Relaxed structures from a DFT study of MoOCp adsorbed on Mo(110)

They can include metastable forms and reference structures, such as a clean host or a free molecule. Learned potentials proposed many of the starting structures, and made any amorphous part.

A slab (C5H5Mo65O), relaxed in rev-vdW-DF2 with the first 32 atoms held:
76
Lattice="10.9074 0 0 -3.6358 10.2836 0 0 0 25" pbc="T T F"
Mo 0 0 6
Mo 2.727 0 6
Mo 5.454 0 6
Mo 8.181 0 6
Mo -0.909 2.571 6
Mo 1.818 2.571 6
Mo 4.545 2.571 6
Mo 7.272 2.571 6
Mo -1.818 5.142 6
Mo 0.909 5.142 6
Mo 3.636 5.142 6
Mo 6.363 5.142 6
Mo -2.727 7.713 6
Mo 0 7.713 6
Mo 2.727 7.713 6
Mo 5.454 7.713 6
Mo 0.909 1.285 8.226
Mo 3.636 1.285 8.226
Mo 6.363 1.285 8.226
Mo 9.089 1.285 8.226
Mo 0 3.856 8.226
Mo 2.727 3.856 8.226
Mo 5.454 3.856 8.226
Mo 8.181 3.856 8.226
Mo -0.909 6.427 8.226
Mo 1.818 6.427 8.226
Mo 4.545 6.427 8.226
Mo 7.272 6.427 8.226
Mo -1.818 8.998 8.226
Mo 0.909 8.998 8.226
Mo 3.636 8.998 8.226
Mo 6.363 8.998 8.226
Mo 1.844 2.595 10.437
Mo 4.555 2.591 10.428
Mo 5.421 7.691 10.433
Mo 8.176 7.699 10.449
Mo 2.724 -0.001 10.48
Mo 5.449 0.002 10.47
Mo -0.897 2.571 10.469
Mo 7.279 2.567 10.462
Mo -1.811 5.142 10.468
Mo 3.629 5.149 10.465
Mo 6.368 5.139 10.465
Mo 0.909 5.151 10.454
Mo -0.011 7.724 10.475
Mo 2.701 7.733 10.465
Mo -3.619 10.277 10.472
Mo 4.548 10.273 10.473
Mo 6.31 1.352 12.565
Mo 8.195 3.816 12.621
Mo -0.02 3.865 12.622
Mo 2.692 3.875 12.587
Mo 5.448 3.866 12.586
Mo -0.909 6.411 12.593
Mo 1.822 6.441 12.594
Mo 4.54 6.425 12.578
Mo 7.273 6.4 12.608
Mo 6.387 8.877 12.582
Mo 0.903 1.319 12.672
Mo 3.596 1.32 12.655
Mo 8.997 1.303 12.691
Mo 0.932 9.024 12.697
Mo 3.663 9.044 12.688
Mo -1.809 8.952 12.774
O 5.199 9.941 13.993
Mo 7.253 10.239 14.463
C 4.09 0.148 14.65
C -0.275 9.133 14.675
C 3.087 1.201 14.91
H 5.09 0.235 15.089
H 0.206 8.246 15.107
C -1.659 9.407 15.174
C 1.856 0.559 15.444
H 3.418 2.14 15.36
H -2.102 8.644 15.829
H 1.472 0.928 16.411

A slab (C5H5Mo65O), relaxed in rev-vdW-DF2 with the first 32 atoms held:
76
Lattice="10.9074 0 0 -3.6358 10.2836 0 0 0 25" pbc="T T F"
Mo 0 0 6
Mo 2.727 0 6
Mo 5.454 0 6
Mo 8.181 0 6
Mo -0.909 2.571 6
Mo 1.818 2.571 6
Mo 4.545 2.571 6
Mo 7.272 2.571 6
Mo -1.818 5.142 6
Mo 0.909 5.142 6
Mo 3.636 5.142 6
Mo 6.363 5.142 6
Mo -2.727 7.713 6
Mo 0 7.713 6
Mo 2.727 7.713 6
Mo 5.454 7.713 6
Mo 0.909 1.285 8.226
Mo 3.636 1.285 8.226
Mo 6.363 1.285 8.226
Mo 9.089 1.285 8.226
Mo 0 3.856 8.226
Mo 2.727 3.856 8.226
Mo 5.454 3.856 8.226
Mo 8.181 3.856 8.226
Mo -0.909 6.427 8.226
Mo 1.818 6.427 8.226
Mo 4.545 6.427 8.226
Mo 7.272 6.427 8.226
Mo -1.818 8.998 8.226
Mo 0.909 8.998 8.226
Mo 3.636 8.998 8.226
Mo 6.363 8.998 8.226
Mo 0.917 5.165 10.44
Mo -3.622 10.268 10.45
Mo 4.517 10.267 10.439
Mo 2.72 0.01 10.468
Mo 5.434 0.01 10.459
Mo -0.906 2.577 10.465
Mo 1.814 2.578 10.465
Mo 4.544 2.566 10.465
Mo 7.265 2.561 10.483
Mo -1.818 5.149 10.461
Mo 3.638 5.142 10.456
Mo 6.371 5.143 10.464
Mo -2.725 7.718 10.454
Mo -0.005 7.724 10.471
Mo 2.726 7.714 10.466
Mo 5.459 7.708 10.461
Mo 9.128 1.151 12.553
Mo 3.667 1.308 12.609
Mo -0.001 3.862 12.646
Mo 2.726 3.858 12.605
Mo 5.368 3.921 12.591
Mo -0.929 6.442 12.602
Mo 1.799 6.42 12.578
Mo 4.531 6.439 12.618
Mo 7.279 6.389 12.615
Mo -1.831 9.032 12.604
Mo 0.922 9.034 12.607
Mo 3.619 8.985 12.564
Mo 6.396 8.967 12.617
Mo 0.9 1.296 12.715
Mo 6.381 1.37 12.699
Mo 8.122 3.886 12.711
O 7.924 2.159 13.948
Mo 9.921 2.511 14.552
H 1.217 4.384 15.613
H 1.578 1.72 15.969
C 0.472 3.679 15.972
C 0.663 2.274 16.164
C -0.849 4.008 16.409
H -1.304 4.995 16.376
C -0.541 1.745 16.728
C 9.441 2.816 16.871
H 10.181 0.702 16.972
H 8.414 2.725 17.219

A slab (C5H5Mo65O), relaxed in rev-vdW-DF2 with the first 32 atoms held:
76
Lattice="10.9074 0 0 -3.6358 10.2836 0 0 0 25" pbc="T T F"
Mo 0 0 6
Mo 2.727 0 6
Mo 5.454 0 6
Mo 8.181 0 6
Mo -0.909 2.571 6
Mo 1.818 2.571 6
Mo 4.545 2.571 6
Mo 7.272 2.571 6
Mo -1.818 5.142 6
Mo 0.909 5.142 6
Mo 3.636 5.142 6
Mo 6.363 5.142 6
Mo -2.727 7.713 6
Mo 0 7.713 6
Mo 2.727 7.713 6
Mo 5.454 7.713 6
Mo 0.909 1.285 8.226
Mo 3.636 1.285 8.226
Mo 6.363 1.285 8.226
Mo 9.089 1.285 8.226
Mo 0 3.856 8.226
Mo 2.727 3.856 8.226
Mo 5.454 3.856 8.226
Mo 8.181 3.856 8.226
Mo -0.909 6.427 8.226
Mo 1.818 6.427 8.226
Mo 4.545 6.427 8.226
Mo 7.272 6.427 8.226
Mo -1.818 8.998 8.226
Mo 0.909 8.998 8.226
Mo 3.636 8.998 8.226
Mo 6.363 8.998 8.226
Mo 2.737 0.017 10.439
Mo 1.832 2.618 10.42
Mo 6.348 5.107 10.423
Mo -0.897 2.581 10.471
Mo 4.552 2.568 10.457
Mo 7.281 2.557 10.45
Mo -1.815 5.148 10.461
Mo 3.626 5.15 10.459
Mo 0.885 5.164 10.46
Mo -0.032 7.726 10.483
Mo 2.711 7.717 10.459
Mo 5.439 7.689 10.451
Mo 8.153 7.724 10.492
Mo 1.82 10.28 10.457
Mo 4.567 10.26 10.494
Mo 7.276 10.263 10.51
Mo 1.064 1.357 12.542
Mo 3.662 1.296 12.602
Mo 6.392 1.284 12.613
Mo 5.446 3.841 12.579
Mo 2.74 3.876 12.56
Mo 8.11 3.89 12.576
Mo 1.768 6.432 12.612
Mo 4.469 6.442 12.569
Mo 7.222 6.358 12.57
Mo 0.895 9.008 12.595
Mo 3.624 8.983 12.627
Mo 9.037 1.346 12.685
Mo -0.071 3.866 12.679
Mo -0.896 6.417 12.665
Mo -1.812 9.039 12.794
Mo 6.304 8.933 12.891
O -0.313 2.107 13.977
C -2.152 7.503 14.47
Mo 0.067 0.219 14.552
C 7.258 7.293 14.552
H 6.868 6.261 14.758
H -1.502 6.667 14.845
C -1.946 8.801 15.208
C 6.685 8.346 15.393
H -0.953 9.086 15.559
H 5.702 8.234 15.85
C -3.134 9.072 16.019
H -3.141 9.469 17.038

A slab (C5H5Mo65O), relaxed in rev-vdW-DF2 with the first 32 atoms held:
76
Lattice="10.9074 0 0 -3.6358 10.2836 0 0 0 25" pbc="T T F"
Mo 0 0 6
Mo 2.727 0 6
Mo 5.454 0 6
Mo 8.181 0 6
Mo -0.909 2.571 6
Mo 1.818 2.571 6
Mo 4.545 2.571 6
Mo 7.272 2.571 6
Mo -1.818 5.142 6
Mo 0.909 5.142 6
Mo 3.636 5.142 6
Mo 6.363 5.142 6
Mo -2.727 7.713 6
Mo 0 7.713 6
Mo 2.727 7.713 6
Mo 5.454 7.713 6
Mo 0.909 1.285 8.226
Mo 3.636 1.285 8.226
Mo 6.363 1.285 8.226
Mo 9.089 1.285 8.226
Mo 0 3.856 8.226
Mo 2.727 3.856 8.226
Mo 5.454 3.856 8.226
Mo 8.181 3.856 8.226
Mo -0.909 6.427 8.226
Mo 1.818 6.427 8.226
Mo 4.545 6.427 8.226
Mo 7.272 6.427 8.226
Mo -1.818 8.998 8.226
Mo 0.909 8.998 8.226
Mo 3.636 8.998 8.226
Mo 6.363 8.998 8.226
Mo 2.737 0.031 10.435
Mo 7.256 2.569 10.442
Mo 6.349 5.109 10.441
Mo 0.014 7.716 10.442
Mo 0.009 0.011 10.475
Mo 5.461 0 10.467
Mo 8.18 0.001 10.454
Mo 1.804 2.576 10.453
Mo 4.538 2.574 10.467
Mo 9.99 2.59 10.481
Mo 0.893 5.149 10.474
Mo 3.624 5.141 10.463
Mo 9.082 5.148 10.487
Mo -2.711 7.706 10.467
Mo 2.724 7.709 10.458
Mo 5.45 7.71 10.464
Mo 3.633 1.3 12.571
Mo 6.356 1.292 12.6
Mo 9.001 1.318 12.566
Mo 0.066 3.788 12.63
Mo 2.705 3.837 12.608
Mo 5.449 3.884 12.58
Mo 1.802 6.434 12.596
Mo 4.515 6.446 12.621
Mo -1.683 8.983 12.575
Mo 0.935 8.993 12.607
Mo 3.672 8.996 12.623
Mo 0.856 1.231 12.693
Mo 8.14 3.901 12.733
Mo 7.22 6.458 12.654
Mo 6.285 9.086 12.688
Mo -0.904 6.406 12.777
O -3.096 9.68 13.999
C -1.076 4.664 14.512
Mo -2.715 7.702 14.484
H -0.125 4.082 14.722
C 8.583 4.009 14.974
H 8.484 2.93 15.124
C -1.085 6.052 15.119
H -0.149 6.48 15.485
C 7.855 4.932 15.751
C 8.6 6.129 15.942
H 6.913 4.705 16.251
H 8.514 6.73 16.859

A slab (C5H5Mo65O), relaxed in rev-vdW-DF2 with the first 32 atoms held:
76
Lattice="10.9074 0 0 -3.6358 10.2836 0 0 0 25" pbc="T T F"
Mo 0 0 6
Mo 2.727 0 6
Mo 5.454 0 6
Mo 8.181 0 6
Mo -0.909 2.571 6
Mo 1.818 2.571 6
Mo 4.545 2.571 6
Mo 7.272 2.571 6
Mo -1.818 5.142 6
Mo 0.909 5.142 6
Mo 3.636 5.142 6
Mo 6.363 5.142 6
Mo -2.727 7.713 6
Mo 0 7.713 6
Mo 2.727 7.713 6
Mo 5.454 7.713 6
Mo 0.909 1.285 8.226
Mo 3.636 1.285 8.226
Mo 6.363 1.285 8.226
Mo 9.089 1.285 8.226
Mo 0 3.856 8.226
Mo 2.727 3.856 8.226
Mo 5.454 3.856 8.226
Mo 8.181 3.856 8.226
Mo -0.909 6.427 8.226
Mo 1.818 6.427 8.226
Mo 4.545 6.427 8.226
Mo 7.272 6.427 8.226
Mo -1.818 8.998 8.226
Mo 0.909 8.998 8.226
Mo 3.636 8.998 8.226
Mo 6.363 8.998 8.226
Mo 2.738 0.009 10.449
Mo 1.827 2.609 10.433
Mo 6.347 5.126 10.428
Mo 5.439 7.68 10.437
Mo -0.897 2.572 10.473
Mo 4.55 2.568 10.465
Mo 7.277 2.565 10.463
Mo 3.626 5.146 10.465
Mo 9.086 5.145 10.47
Mo 0.881 5.16 10.465
Mo -2.728 7.716 10.481
Mo -0.015 7.719 10.476
Mo 2.718 7.71 10.454
Mo -3.624 10.271 10.473
Mo 1.82 10.277 10.468
Mo 4.549 10.272 10.469
Mo 1.031 1.304 12.582
Mo 3.662 1.294 12.608
Mo 6.406 1.286 12.62
Mo 2.728 3.862 12.577
Mo 5.443 3.86 12.586
Mo 8.101 3.885 12.565
Mo 1.805 6.42 12.594
Mo 4.516 6.455 12.587
Mo 0.925 9.005 12.593
Mo 3.62 9.015 12.622
Mo 9.043 1.367 12.691
Mo -0.035 3.817 12.688
Mo -0.927 6.398 12.7
Mo 7.226 6.454 12.657
Mo 6.329 8.993 12.673
Mo -1.771 9.005 12.776
O -0.368 2.069 13.993
Mo 0.035 0.034 14.464
C 8.495 6.384 14.656
C -1.43 7.503 14.679
C 7.17 6.979 14.915
H 8.747 5.411 15.093
H -0.433 7.345 15.111
C -2.149 8.718 15.176
H 6.391 6.355 15.361
C 7.364 8.354 15.448
H -1.577 9.391 15.829
H 6.892 8.592 16.417

A slab (C5H5Mo65O), relaxed in rev-vdW-DF2 with the first 32 atoms held:
76
Lattice="10.9074 0 0 -3.6358 10.2836 0 0 0 25" pbc="T T F"
Mo 0 0 6
Mo 2.727 0 6
Mo 5.454 0 6
Mo 8.181 0 6
Mo -0.909 2.571 6
Mo 1.818 2.571 6
Mo 4.545 2.571 6
Mo 7.272 2.571 6
Mo -1.818 5.142 6
Mo 0.909 5.142 6
Mo 3.636 5.142 6
Mo 6.363 5.142 6
Mo -2.727 7.713 6
Mo 0 7.713 6
Mo 2.727 7.713 6
Mo 5.454 7.713 6
Mo 0.909 1.285 8.226
Mo 3.636 1.285 8.226
Mo 6.363 1.285 8.226
Mo 9.089 1.285 8.226
Mo 0 3.856 8.226
Mo 2.727 3.856 8.226
Mo 5.454 3.856 8.226
Mo 8.181 3.856 8.226
Mo -0.909 6.427 8.226
Mo 1.818 6.427 8.226
Mo 4.545 6.427 8.226
Mo 7.272 6.427 8.226
Mo -1.818 8.998 8.226
Mo 0.909 8.998 8.226
Mo 3.636 8.998 8.226
Mo 6.363 8.998 8.226
Mo 1.837 2.597 10.442
Mo -1.804 5.154 10.446
Mo 5.449 7.669 10.422
Mo 4.52 10.265 10.433
Mo 2.732 0.005 10.473
Mo 5.438 0.001 10.451
Mo 10.899 0.005 10.458
Mo 7.275 2.549 10.464
Mo -0.904 2.582 10.492
Mo 4.555 2.571 10.477
Mo 0.924 5.139 10.463
Mo 3.646 5.134 10.471
Mo 6.386 5.122 10.471
Mo 0.003 7.722 10.467
Mo 2.721 7.707 10.47
Mo 8.171 7.709 10.485
Mo 0.935 1.257 12.649
Mo 3.665 1.269 12.624
Mo 6.395 1.321 12.647
Mo 2.723 3.821 12.597
Mo 5.476 3.879 12.639
Mo -0.815 6.419 12.571
Mo 1.827 6.401 12.611
Mo 4.562 6.41 12.573
Mo 0.884 9.016 12.626
Mo 3.603 8.961 12.566
Mo 6.261 9.011 12.591
Mo 9.034 1.256 12.743
Mo 0.012 3.816 12.658
Mo 8.201 3.997 12.687
Mo 7.335 6.509 12.697
Mo -1.746 8.942 12.725
O 7.652 8.331 14.038
Mo 10.738 0.035 14.466
C 7.645 1.623 14.639
C 7.009 3.003 14.599
C 9.342 3.307 14.707
C 9.126 1.83 14.813
C 8.067 3.99 14.863
H 6.025 3.164 15.069
H -0.634 3.754 15.092
H 7.18 0.826 15.231
H 7.909 4.911 15.424
H 9.626 1.338 15.715
